Relaxed point defects in BeHgTe2 (I-42d)

Each is one defect in a periodic cell, named by the atoms that it adds and removes. Nearby atoms may have rearranged, and its site needn't be the most stable one. Unless it was free, the lattice is the bulk crystal's, which may come from another functional.

Be in place of one Te atom (Be13Hg12Te23, charge -2), relaxed in r2SCAN+rVV10:
48
Lattice="3.0639 -9.1917 -5.9008 3.0639 9.1917 -5.9008 9.1917 -3.0639 5.9008" pbc="T T T"
Be 6.182 -2.984 -8.893
Hg 7.618 0.903 -8.857
Be 6.259 2.921 -8.539
Te 7.812 -1.715 -7.54
Te 4.8 -4.261 -7.396
Te 4.589 1.789 -7.191
Be 9.284 -3.023 -5.962
Be 3.198 -3.227 -5.936
Hg 6.194 -0.188 -5.775
Be 3.04 3.059 -5.828
Hg 5.816 -6.51 -5.43
Be 3.71 -7.209 -4.871
Te 8.065 -4.639 -4.592
Te 14.159 -4.519 -4.482
Te 4.271 -1.67 -4.352
Te 10.49 -1.556 -4.408
Te 8.027 1.513 -4.416
Te 4.318 4.61 -4.425
Be 9.19 -6.145 -2.994
Hg 6.274 -3.214 -3.022
Be 9.235 -0.043 -2.959
Hg 12.308 -3.12 -2.875
Be 3.138 -0.009 -2.922
Hg 6.126 3.031 -2.875
Te 7.528 -7.406 -1.687
Te 7.721 -1.285 -1.485
Te 10.771 1.197 -1.477
Te 7.741 4.907 -1.525
Te 10.766 -5.038 -1.443
Te 1.568 -1.148 -1.423
Te 4.635 1.195 -1.419
Te 4.643 -4.844 -1.345
Hg 9.071 -9.193 -0.246
Be 12.233 -12.086 -0.023
Be 6.236 -6.167 -0.027
Hg 9.259 -3.127 0.007
Be 6.151 -0.103 -0.013
Hg 9.238 3.073 0.09
Hg 3.156 -2.92 0.162
Te 11.357 -8.163 1.327
Te 7.455 -4.703 1.498
Te 11.057 -1.554 1.523
Te 7.375 1.48 1.457
Te 4.891 -1.385 1.615
Be 6.137 -3.067 2.788
Hg 9.428 -6.22 3.042
Hg 9.269 0.082 3.062
Te 7.635 -1.874 4.291

Be in place of one Te atom (Be13Hg12Te23, charge -4), loosely relaxed in r2SCAN+rVV10:
48
Lattice="3.0639 -9.1917 -5.9008 3.0639 9.1917 -5.9008 9.1917 -3.0639 5.9008" pbc="T T T"
Be 6.151 2.917 -8.927
Be 6.168 -3.004 -8.834
Te 4.678 -4.202 -7.364
Te 7.778 -1.893 -7.37
Te 4.622 1.873 -7.283
Be 3.16 -9.043 -5.907
Be 3.101 -3.055 -5.936
Be 9.229 -3.126 -5.867
Hg 6.235 -0.06 -5.95
Be 3.051 3.056 -5.857
Hg 5.395 -6.495 -5.405
Te 7.996 -4.723 -4.545
Te 14.235 -4.437 -4.428
Te 4.302 -1.534 -4.414
Te 10.459 -1.537 -4.431
Te 8.015 1.555 -4.415
Te 4.299 4.625 -4.427
Be 3.814 -7.762 -4.313
Hg 5.599 -8.999 -3.584
Hg 6.212 -3.199 -3.062
Be 9.244 -0.002 -2.961
Be 9.15 -6.142 -2.946
Hg 12.313 -3.022 -2.888
Be 3.125 0.012 -2.917
Hg 6.104 3.051 -2.844
Te 7.599 -7.413 -1.57
Te 10.745 -11.053 -1.489
Te 4.591 -4.979 -1.532
Te 10.733 -4.917 -1.49
Te 7.681 -1.242 -1.522
Te 10.761 1.233 -1.475
Te 1.569 -1.179 -1.437
Te 4.569 1.25 -1.393
Te 7.757 4.873 -1.442
Hg 9.211 -9.113 -0.089
Be 6.184 -6.155 -0.058
Hg 9.196 -3.072 0.012
Hg 3.25 -3.042 0.008
Be 6.125 -0.05 -0.049
Hg 9.323 3.063 0.289
Te 11.109 -7.694 1.451
Te 7.35 -4.642 1.474
Te 4.98 -1.473 1.548
Te 11.029 -1.52 1.526
Te 7.313 1.479 1.492
Hg 9.343 -6.11 2.928
Be 6.159 -3.06 2.916
Hg 9.219 0.09 3.086

Be in place of one Te atom (Be13Hg12Te23, charge +1, atomic moments summing to 0.6 μB), relaxed in r2SCAN+rVV10:
48
Lattice="3.0639 -9.1917 -5.9008 3.0639 9.1917 -5.9008 9.1917 -3.0639 5.9008" pbc="T T T"
Hg 8.037 0.382 -9.455
Be 6.127 -3.194 -8.823
Be 5.824 3.374 -8.623
Te 7.709 -1.868 -7.543
Te 4.625 1.777 -7.377
Te 4.72 -4.44 -7.244
Be 3.142 -3.111 -5.963
Be 9.231 -3.058 -6.039
Hg 12.204 -0.197 -5.922
Hg 6.244 -0.137 -5.915
Hg 6.011 6.333 -5.494
Hg 6.009 -6.429 -5.429
Te 8.079 -4.534 -4.471
Te 4.266 -1.533 -4.463
Te 7.959 1.533 -4.453
Te 14.116 -4.649 -4.421
Te 10.34 -1.553 -4.447
Te 4.264 4.479 -4.436
Be 5.78 -6.636 -3.065
Hg 6.253 -2.907 -3.093
Hg 12.184 2.979 -3.097
Hg 12.244 -3.04 -3.019
Be 3.072 0.018 -2.983
Be 9.157 0.019 -2.967
Be 9.232 -6.068 -2.947
Hg 6.104 2.984 -2.876
Te 7.627 -7.354 -1.601
Te 4.682 -4.945 -1.646
Te 1.568 -1.349 -1.577
Te 10.814 -4.924 -1.503
Te 10.728 1.195 -1.508
Te 7.697 4.876 -1.532
Te 7.684 -1.192 -1.439
Te 4.515 1.215 -1.413
Be 11.984 5.661 -0.39
Be 12.237 -0.069 -0.064
Be 6.164 -6.181 -0.031
Hg 9.229 -3.111 -0.04
Be 6.073 -0.041 -0.007
Hg 9.145 3.003 -0.012
Te 11.022 -7.737 1.32
Te 7.31 -4.587 1.404
Te 11.025 -1.541 1.452
Te 7.313 1.512 1.484
Te 4.844 -1.369 1.623
Be 6.091 -3.057 2.868
Hg 9.26 0.095 2.929
Te 7.689 -1.877 4.321

Be in place of one Te atom (Be13Hg12Te23, charge -1, atomic moments summing to 0.5 μB), relaxed in r2SCAN+rVV10:
48
Lattice="3.0639 -9.1917 -5.9008 3.0639 9.1917 -5.9008 9.1917 -3.0639 5.9008" pbc="T T T"
Be 6.211 -2.967 -8.872
Hg 7.751 0.997 -8.843
Be 6.223 2.958 -8.489
Te 7.839 -1.686 -7.547
Te 4.841 -4.274 -7.383
Te 4.597 1.77 -7.179
Hg 12.109 -0.027 -6.063
Be 3.213 -3.254 -5.948
Be 9.224 -3.063 -5.936
Hg 5.679 -6.883 -5.809
Hg 6.205 -0.203 -5.793
Be 3.078 3.048 -5.809
Hg 6.297 6.213 -5.65
Be 3.653 -7.083 -4.772
Te 7.952 -4.735 -4.656
Te 14.202 -4.486 -4.466
Te 4.284 -1.686 -4.39
Te 10.453 -1.597 -4.389
Te 8.029 1.509 -4.408
Te 4.328 4.618 -4.408
Hg 6.28 -3.232 -3.063
Be 9.157 -6.131 -3.025
Be 9.216 -0.051 -2.955
Be 3.156 -0.045 -2.977
Hg 12.302 -3.115 -2.871
Hg 6.175 3.072 -2.903
Hg 12.103 3.232 -2.641
Te 7.552 -7.408 -1.646
Te 10.78 -5.069 -1.47
Te 7.72 -1.317 -1.492
Te 4.71 1.141 -1.503
Te 7.744 4.94 -1.504
Te 1.649 -1.206 -1.411
Te 10.745 1.162 -1.429
Te 4.662 -4.844 -1.338
Be 6.225 -6.18 -0.01
Hg 9.343 -3.117 -0.046
Be 6.185 -0.123 0.001
Hg 9.233 3.121 0.081
Te 11.377 -8.17 1.355
Te 7.405 -4.599 1.44
Te 7.387 1.51 1.44
Te 11.067 -1.549 1.536
Te 4.882 -1.324 1.66
Be 6.141 -3.017 2.832
Hg 9.28 0.14 3.028
Te 7.681 -1.827 4.318
Be 9.222 -2.949 5.81

Be in place of one Te atom (Be13Hg12Te23, charge -3, atomic moments summing to 0.5 μB), relaxed in r2SCAN+rVV10:
48
Lattice="3.0639 -9.1917 -5.9008 3.0639 9.1917 -5.9008 9.1917 -3.0639 5.9008" pbc="T T T"
Be 6.162 -3.05 -8.859
Te 4.687 -4.234 -7.369
Te 7.76 -1.934 -7.379
Te 4.694 1.846 -7.389
Be 3.125 -3.045 -5.952
Be 9.24 -3.129 -5.885
Hg 6.243 -0.08 -5.947
Be 3.106 3.032 -5.923
Hg 5.506 -6.246 -5.15
Be 3.934 -7.788 -4.507
Te 8.024 -4.677 -4.486
Te 14.182 -4.542 -4.461
Te 4.315 -1.531 -4.405
Te 10.45 -1.539 -4.432
Te 7.996 1.553 -4.412
Te 4.313 4.572 -4.433
Hg 5.57 -8.926 -3.388
Be 3.186 -6.167 -3.056
Hg 6.237 -3.122 -3.02
Be 9.229 -0.004 -2.968
Be 9.181 -6.136 -2.922
Hg 12.323 -3.053 -2.943
Be 3.115 0.017 -2.912
Hg 6.075 2.994 -2.804
Te 7.627 -7.4 -1.538
Te 4.625 -4.911 -1.502
Te 10.751 -4.898 -1.482
Te 1.53 -1.179 -1.457
Te 7.674 -1.203 -1.483
Te 10.776 1.212 -1.496
Te 7.739 4.853 -1.458
Te 4.483 1.273 -1.325
Hg 9.204 -9.161 -0.093
Be 12.246 -12.149 -0.02
Be 6.186 -6.15 -0.041
Hg 9.197 -3.061 0.012
Hg 3.137 -3.023 0.034
Be 6.075 -0.033 -0.024
Hg 9.264 3.008 0.192
Te 11.126 -7.698 1.409
Te 7.371 -4.643 1.478
Te 4.897 -1.482 1.539
Te 11.066 -1.523 1.485
Te 7.321 1.464 1.513
Hg 9.338 -6.14 2.94
Be 6.115 -3.075 2.881
Hg 9.25 0.052 3.084
Te 7.641 -1.879 4.361

Te in place of one Hg atom (Be24Hg23Te49, charge +2), relaxed in r2SCAN+rVV10:
96
Lattice="-9.1917 -9.1917 -5.9008 9.1917 -9.1917 -5.9008 6.1278 -6.1278 11.8017" pbc="T T T"
Te 1.193 -16.821 -10.348
Be 0.026 -15.283 -8.858
Te -1.664 -16.47 -7.467
Te 1.541 -14.078 -7.398
Be 3.093 -15.266 -5.969
Hg 6.131 -12.266 -5.96
Te 0.01 -18.381 -5.899
Hg 0.024 -12.22 -5.927
Be 3.062 -9.197 -5.89
Te 4.296 -19.921 -4.404
Te 4.278 -13.793 -4.428
Te -1.855 -13.74 -4.439
Te -4.267 -10.728 -4.444
Te 1.853 -10.717 -4.417
Te 8 -10.75 -4.444
Te -1.848 -7.657 -4.423
Te 4.276 -7.636 -4.441
Te 1.908 -16.71 -4.337
Hg 6.037 -9.318 -3.087
Hg -6.03 -9.045 -3.085
Hg 6.15 -15.33 -2.984
Be 3.052 -12.265 -2.964
Be 9.183 -12.28 -2.956
Hg 0 -9.185 -2.956
Be 3.093 -18.407 -2.937
Be -3.071 -12.237 -2.931
Be -3.042 -6.12 -2.947
Be 3.069 -6.126 -2.935
Hg -0.124 -15.223 -2.821
Te 10.876 -11.094 -1.567
Te 1.549 -19.578 -1.465
Te 4.606 -17.159 -1.48
Te -4.594 -13.472 -1.47
Te 1.55 -13.463 -1.453
Te 7.669 -13.482 -1.486
Te 4.561 -11.054 -1.467
Te -1.525 -11.039 -1.481
Te -4.554 -7.328 -1.454
Te 1.533 -7.335 -1.479
Te -1.507 -4.923 -1.476
Te 4.609 -4.91 -1.475
Be 6.103 -12.296 -0.068
Hg 3.095 -21.453 -0.016
Be 0.005 -18.382 0.01
Be 6.13 -18.386 0.003
Hg 9.178 -15.354 -0.011
Hg 3.075 -15.332 0.017
Be -0.005 -12.245 0
Hg -3.041 -9.214 0.018
Hg 3.035 -9.178 0.006
Be 0.011 -6.131 0.006
Hg 3.048 -3.053 -0.009
Be -6.078 -12.286 0.063
Be 6.086 -6.093 0.067
Te 4.9 -19.902 1.485
Te 7.328 -16.851 1.475
Te 1.206 -16.84 1.477
Te -1.212 -13.776 1.473
Te 4.925 -13.765 1.481
Te 11.053 -13.83 1.459
Te 1.208 -10.726 1.477
Te -1.194 -7.667 1.469
Te 4.905 -7.665 1.481
Te 1.235 -4.605 1.487
Te 7.287 -10.865 1.57
Hg 9.218 -18.363 2.908
Be 6.135 -15.31 2.942
Hg 3.058 -18.349 2.952
Be -0.005 -15.31 2.95
Be 12.263 -15.339 2.96
Hg -3.042 -12.263 2.984
Hg 3.036 -12.258 2.961
Be 0.001 -9.197 2.954
Be 6.105 -9.169 2.961
Hg 3.063 -6.155 2.983
Hg 9.316 -12.362 3.076
Te -1.533 -16.528 4.418
Te 4.601 -16.512 4.419
Te 10.715 -16.526 4.431
Te 1.528 -14.112 4.428
Te 13.792 -14.12 4.421
Te -1.532 -10.393 4.433
Te 4.598 -10.416 4.417
Te 1.533 -8 4.432
Te 7.639 -7.994 4.444
Te 7.643 -14.116 4.451
Be -3.061 -15.32 5.897
Be 3.074 -15.305 5.897
Hg 0.02 -12.231 5.881
Hg 6.123 -12.239 5.93
Be 3.074 -9.198 5.9
Hg 6.114 -6.135 5.96
Te 1.871 -10.728 7.375
Te 7.996 -10.723 7.379
Te 4.271 -7.682 7.388
Hg 6.14 -9.198 8.85

Hg in place of one Te atom (Be24Hg25Te47, charge +2), relaxed in r2SCAN+rVV10:
96
Lattice="-9.1917 -9.1917 -5.9008 9.1917 -9.1917 -5.9008 6.1278 -6.1278 11.8017" pbc="T T T"
Hg 1.185 -16.847 -10.336
Be -0.165 -15.081 -8.632
Te -1.52 -16.588 -7.382
Te 1.563 -14.085 -7.365
Be 3.054 -15.328 -5.876
Hg 6.084 -12.277 -5.94
Be -3.032 -9.205 -5.897
Hg 0.004 -18.374 -5.803
Hg -0.016 -12.234 -5.84
Te -4.26 -10.784 -4.491
Te 4.274 -19.914 -4.442
Te 1.871 -16.85 -4.399
Te -1.836 -13.829 -4.426
Te 4.283 -13.805 -4.413
Te 1.861 -10.725 -4.42
Te 7.969 -10.712 -4.429
Te -1.849 -7.669 -4.426
Te 4.244 -7.665 -4.426
Be -3.051 -12.288 -2.961
Be 3.063 -12.266 -2.951
Be 9.193 -12.264 -2.985
Hg 6.068 -9.209 -2.965
Be -3.038 -6.132 -2.961
Be 3.084 -18.392 -2.939
Hg 0.006 -15.337 -2.906
Hg 6.136 -15.327 -2.93
Hg 0.002 -9.197 -2.943
Be 3.043 -6.136 -2.941
Hg -5.868 -9.379 -2.715
Te 1.53 -19.593 -1.486
Te 4.615 -17.194 -1.464
Te -4.597 -13.469 -1.487
Te 1.54 -13.47 -1.475
Te 7.669 -13.453 -1.485
Te -1.531 -11.061 -1.492
Te 4.583 -11.054 -1.468
Te 10.677 -11.027 -1.476
Te -4.575 -7.308 -1.458
Te 1.523 -7.349 -1.467
Te -1.528 -4.92 -1.464
Te 4.605 -4.95 -1.482
Be 6.132 -18.381 0.036
Hg 3.078 -15.326 -0.021
Hg 9.214 -15.314 -0.041
Be -6.123 -12.257 -0.015
Be 0.004 -12.258 -0.009
Be 6.132 -12.253 -0.006
Hg -3.034 -9.219 0.011
Hg 3.057 -9.195 0.012
Be -0.003 -6.149 0.007
Be 6.132 -6.147 -0.001
Hg 3.038 -3.149 -0.002
Te 4.909 -19.945 1.465
Te 1.22 -16.854 1.458
Te 7.345 -16.828 1.456
Te -1.2 -13.806 1.45
Te 4.917 -13.791 1.465
Te 11.05 -13.779 1.465
Te 1.201 -10.728 1.474
Te 7.331 -10.734 1.486
Te -1.219 -7.676 1.486
Te 4.923 -7.672 1.469
Te 1.203 -4.631 1.491
Hg 9.173 -18.321 2.947
Be -0.009 -15.332 2.924
Be 6.127 -15.317 2.944
Be 12.26 -15.306 2.944
Hg -3.064 -12.275 2.856
Hg 3.081 -12.239 2.915
Hg 3.029 -18.38 2.972
Hg 9.189 -12.264 2.951
Be -0.003 -9.213 2.961
Be 6.122 -9.198 2.955
Hg 3.083 -6.153 2.956
Te -1.509 -16.571 4.409
Te 4.606 -16.551 4.41
Te 10.73 -16.507 4.424
Te 1.549 -14.156 4.407
Te 7.655 -14.116 4.417
Te 13.795 -14.064 4.428
Te -1.582 -10.437 4.433
Te 4.588 -10.402 4.436
Te 1.533 -7.995 4.421
Te 7.654 -7.998 4.431
Hg 0.258 -12.085 5.66
Be 9.174 -15.325 5.892
Hg 6.121 -12.262 5.886
Hg 12.194 -12.259 5.906
Be 3.072 -9.176 5.907
Be 9.191 -9.198 5.899
Hg 6.127 -6.131 5.873
Te 1.865 -10.681 7.43
Te 7.982 -10.737 7.367
Te 4.281 -7.638 7.378
Hg 6.097 -9.231 8.786
Be 5.958 -6.383 11.571

One interstitial Be atom (Be25Hg24Te48, charge +2), relaxed in r2SCAN+rVV10:
97
Lattice="-9.1917 -9.1917 -5.9008 9.1917 -9.1917 -5.9008 6.1278 -6.1278 11.8017" pbc="T T T"
Te 1.202 -16.833 -10.327
Be -0.013 -15.306 -8.866
Te -1.514 -16.542 -7.372
Te 1.493 -14.107 -7.356
Hg -6.044 -12.207 -5.971
Be -3.062 -15.304 -5.914
Be 3.019 -15.323 -5.896
Hg -0.035 -12.242 -5.895
Hg 5.783 -12.179 -5.853
Be -3.075 -9.153 -5.868
Te 4.231 -7.603 -4.477
Te 4.249 -19.904 -4.418
Te 1.822 -16.845 -4.417
Te -1.872 -13.787 -4.434
Te -4.28 -10.693 -4.405
Te 1.83 -10.721 -4.426
Te 7.941 -10.719 -4.427
Te -1.865 -7.617 -4.377
Te 4.229 -13.861 -4.346
Hg -0.027 -15.308 -2.951
Be -3.064 -12.25 -2.968
Hg -6.15 -9.167 -2.961
Hg -0.022 -9.198 -2.954
Be -3.181 -6.135 -2.962
Be 3.037 -6.101 -2.953
Be 3.038 -18.372 -2.946
Hg 6.171 -15.364 -2.896
Be 3.007 -12.26 -2.948
Be 9.195 -12.244 -2.881
Hg 5.835 -9.011 -2.708
Te 1.513 -19.582 -1.465
Te 4.571 -17.17 -1.468
Te 1.496 -13.466 -1.468
Te 7.653 -13.462 -1.462
Te -4.593 -13.421 -1.454
Te -1.544 -11.045 -1.483
Te 10.72 -11.018 -1.468
Te 1.527 -7.342 -1.49
Te 4.6 -4.921 -1.493
Te 4.55 -11.093 -1.446
Te -4.617 -7.327 -1.446
Te -1.494 -4.814 -1.434
Hg 3.084 -21.411 -0.019
Be 6.104 -18.371 0.008
Hg -3.05 -15.307 0.008
Hg 3.043 -15.308 -0.008
Be -0.023 -12.251 0.003
Be 6.128 -12.263 0.019
Be 12.224 -12.239 0.016
Hg -3.092 -9.22 -0.01
Hg 3.002 -9.212 0.018
Hg 9.172 -9.209 0.047
Be 0.018 -6.192 0.012
Hg 9.163 -15.29 0.061
Be -0.596 -3.571 0.405
Te 4.932 -7.702 1.416
Te 4.9 -19.892 1.49
Te 1.197 -16.835 1.473
Te 7.303 -16.835 1.485
Te -1.226 -13.773 1.488
Te 4.901 -13.792 1.467
Te 11.031 -13.768 1.49
Te 1.19 -10.739 1.495
Te 7.329 -10.741 1.492
Te -1.234 -7.676 1.455
Te 1.26 -4.606 1.506
Hg 9.116 -18.408 2.933
Be 0.022 -15.287 2.949
Hg 3.083 -12.25 2.942
Hg -3.079 -12.232 2.947
Be -0.026 -9.195 2.936
Be 6.123 -9.201 2.949
Hg 3.058 -18.341 2.954
Be 6.097 -15.307 2.968
Be 12.263 -15.289 2.955
Hg 9.182 -12.258 2.986
Hg 3.335 -6.365 3.245
Te -1.507 -16.494 4.434
Te 10.643 -16.472 4.365
Te 1.546 -14.085 4.432
Te 7.616 -14.085 4.437
Te 13.785 -14.101 4.431
Te -1.55 -10.381 4.436
Te 4.566 -10.377 4.424
Te 7.636 -7.971 4.419
Te 4.573 -16.503 4.457
Te 1.463 -7.98 4.463
Be -3.049 -15.285 5.886
Be 9.134 -15.302 5.908
Hg -0.018 -12.252 5.861
Hg 6.076 -12.231 5.891
Be 3.037 -9.192 5.912
Be 9.174 -9.173 5.904
Te 1.817 -10.705 7.387
Te 7.955 -10.716 7.363
Te 4.246 -7.633 7.367
Hg 6.204 -9.062 8.725

One Be vacancy (Be23Hg24Te48, charge -2), relaxed in r2SCAN+rVV10:
95
Lattice="-9.1917 -9.1917 -5.9008 9.1917 -9.1917 -5.9008 6.1278 -6.1278 11.8017" pbc="T T T"
Te 1.061 -16.885 -10.363
Be 0.05 -15.319 -8.848
Te -1.552 -16.526 -7.402
Te 1.536 -14.09 -7.356
Hg -6.169 -12.158 -6.067
Be 3.066 -15.32 -5.902
Hg -0.001 -12.249 -5.891
Be -3.099 -9.203 -5.894
Be 3.09 -9.19 -5.895
Hg 6.218 -12.23 -5.747
Te 8.115 -10.7 -4.472
Te 4.269 -19.932 -4.427
Te 1.835 -16.86 -4.446
Te -1.875 -13.777 -4.422
Te 4.259 -13.782 -4.427
Te -4.326 -10.714 -4.417
Te 1.857 -10.714 -4.416
Te -1.87 -7.661 -4.425
Te 4.307 -7.67 -4.418
Hg 6.222 -9.283 -3.06
Be 3.05 -18.394 -2.972
Hg -0.017 -15.331 -2.961
Hg 6.11 -15.316 -2.963
Be 9.118 -12.265 -2.95
Be -3.101 -12.239 -2.955
Hg -0.009 -9.183 -2.951
Hg -6.223 -9.088 -3.043
Be 3.085 -6.143 -2.964
Be 3.06 -12.257 -2.936
Be -3.056 -6.104 -2.935
Te 1.535 -19.6 -1.479
Te 4.6 -17.198 -1.496
Te -4.612 -13.472 -1.472
Te 1.525 -13.478 -1.473
Te 7.629 -13.489 -1.453
Te -1.546 -11.047 -1.477
Te 4.603 -11.042 -1.484
Te 10.721 -11.05 -1.52
Te -4.598 -7.336 -1.483
Te 1.527 -7.329 -1.478
Te -1.524 -4.876 -1.49
Te 4.592 -4.924 -1.467
Hg 9.186 -9.202 -0.078
Be 6.128 -18.423 -0.009
Hg 3.073 -15.347 -0.02
Hg 9.157 -15.342 0.016
Be -0.02 -12.273 0.003
Be 6.101 -12.265 0.014
Be 12.227 -12.237 -0.019
Hg -3.091 -9.194 0.006
Hg 3.065 -9.198 -0.023
Be -0.011 -6.1 -0.011
Be 6.128 -6.14 -0.005
Te 4.9 -19.968 1.435
Te 11.012 -13.781 1.445
Te 1.209 -4.548 1.434
Te 1.229 -16.874 1.451
Te 7.328 -16.893 1.497
Te -1.214 -13.786 1.493
Te 4.893 -13.797 1.492
Te 1.209 -10.736 1.474
Te 7.337 -10.718 1.465
Te -1.215 -7.655 1.465
Te 4.907 -7.662 1.479
Hg 3.072 -18.433 2.911
Be -0.001 -15.386 2.939
Be 12.243 -15.258 2.947
Hg 9.193 -12.251 2.948
Hg 3.023 -6.099 2.912
Hg 9.237 -18.372 3.002
Be 6.116 -15.34 2.958
Hg -3.163 -12.356 3.043
Hg 3.024 -12.294 3.004
Be -0.027 -9.211 2.952
Be 6.124 -9.195 2.951
Te 4.567 -16.548 4.427
Te 7.661 -14.12 4.424
Te -1.547 -10.45 4.41
Te 4.592 -10.412 4.426
Te 1.517 -7.985 4.415
Te 7.641 -7.98 4.44
Te 10.769 -16.538 4.465
Te -1.571 -16.392 4.452
Te 13.809 -14.253 4.462
Te 1.473 -14.112 4.466
Hg 12.282 -12.361 5.752
Hg 6.134 -12.261 5.918
Be 3.063 -9.18 5.9
Be 9.191 -9.209 5.89
Hg 6.106 -6.123 5.963
Hg -0.106 -12.293 6.065
Te 1.854 -10.72 7.368
Te 7.985 -10.726 7.381
Te 4.258 -7.675 7.403
Hg 6.223 -9.104 8.935

One Hg vacancy (Be24Hg23Te48, charge -2), relaxed in r2SCAN+rVV10:
95
Lattice="-9.1917 -9.1917 -5.9008 9.1917 -9.1917 -5.9008 6.1278 -6.1278 11.8017" pbc="T T T"
Te 1.208 -16.877 -10.277
Be -0.066 -15.355 -8.794
Te 1.531 -14.119 -7.367
Te -1.344 -16.607 -7.172
Be -3.001 -15.339 -5.961
Be 3.04 -15.385 -5.856
Hg -6.104 -12.271 -5.885
Hg -0.018 -12.289 -5.875
Be -3.082 -9.2 -5.887
Be 9.188 -9.193 -5.878
Hg 6.131 -12.243 -5.828
Te 1.773 -17.049 -4.649
Te 4.257 -19.92 -4.441
Te -1.851 -13.816 -4.399
Te 4.26 -13.81 -4.419
Te -4.304 -10.7 -4.389
Te 1.853 -10.714 -4.441
Te 7.979 -10.701 -4.38
Te -1.846 -7.657 -4.431
Te 4.304 -7.678 -4.391
Hg 0.133 -15.443 -3.132
Be 3.018 -18.326 -3.015
Be -3.067 -12.26 -2.963
Be 3.07 -6.127 -2.96
Hg 6.129 -15.311 -2.915
Be 3.066 -12.254 -2.949
Be 9.25 -12.214 -2.888
Hg 0.009 -9.189 -2.945
Be -3.068 -6.131 -2.949
Hg -6.253 -9.335 -2.782
Hg 6.248 -9.052 -2.785
Te 1.506 -19.597 -1.523
Te 4.576 -17.181 -1.488
Te -4.616 -13.456 -1.491
Te 1.508 -13.495 -1.524
Te 7.657 -13.452 -1.462
Te -1.533 -11.045 -1.481
Te 4.626 -11.041 -1.513
Te -4.622 -7.35 -1.511
Te 1.54 -7.336 -1.466
Te -1.543 -4.908 -1.467
Te 4.61 -4.921 -1.486
Te 10.532 -10.968 -1.266
Hg -3.048 -15.332 -0.089
Be 12.192 -12.238 -0.057
Be 6.11 -18.388 -0.004
Hg 3.074 -15.292 -0.016
Hg 9.206 -15.292 0.024
Be 0.006 -12.277 -0.023
Be 6.15 -12.19 0.049
Hg -3.093 -9.184 -0.017
Hg 3.104 -9.213 -0.023
Be 0.001 -6.12 0.006
Te 7.415 -10.529 1.257
Te 4.908 -19.931 1.475
Te 7.331 -16.85 1.475
Te 1.208 -16.842 1.456
Te -1.22 -13.8 1.458
Te 4.929 -13.771 1.48
Te 11.035 -13.758 1.501
Te 1.215 -10.731 1.456
Te -1.219 -7.661 1.472
Te 4.935 -7.658 1.454
Te 1.203 -4.581 1.488
Hg 9.058 -12.122 2.769
Hg 3.062 -18.378 2.939
Be -0.005 -15.323 2.946
Be 12.253 -15.308 2.947
Hg -3.079 -12.251 2.923
Be 6.168 -9.253 2.882
Be 0 -9.198 2.944
Hg 3.076 -6.131 2.911
Hg 9.178 -18.385 2.974
Be 6.126 -15.311 2.966
Hg 3.066 -12.258 2.953
Te -1.525 -16.534 4.439
Te 4.595 -16.533 4.444
Te 10.735 -16.531 4.432
Te 1.522 -14.107 4.429
Te 7.702 -14.079 4.38
Te 13.786 -14.104 4.435
Te -1.532 -10.413 4.427
Te 4.608 -10.4 4.407
Te 1.532 -7.974 4.419
Te 7.681 -7.984 4.368
Be 9.205 -15.294 5.897
Hg -0.03 -12.283 5.944
Hg 6.141 -12.271 5.859
Hg 12.211 -12.236 5.884
Be 3.07 -9.194 5.887
Be 9.189 -9.189 5.868
Te 1.851 -10.719 7.37
Te 7.983 -10.727 7.36
Te 4.281 -7.644 7.357
Hg 6.131 -9.191 8.844
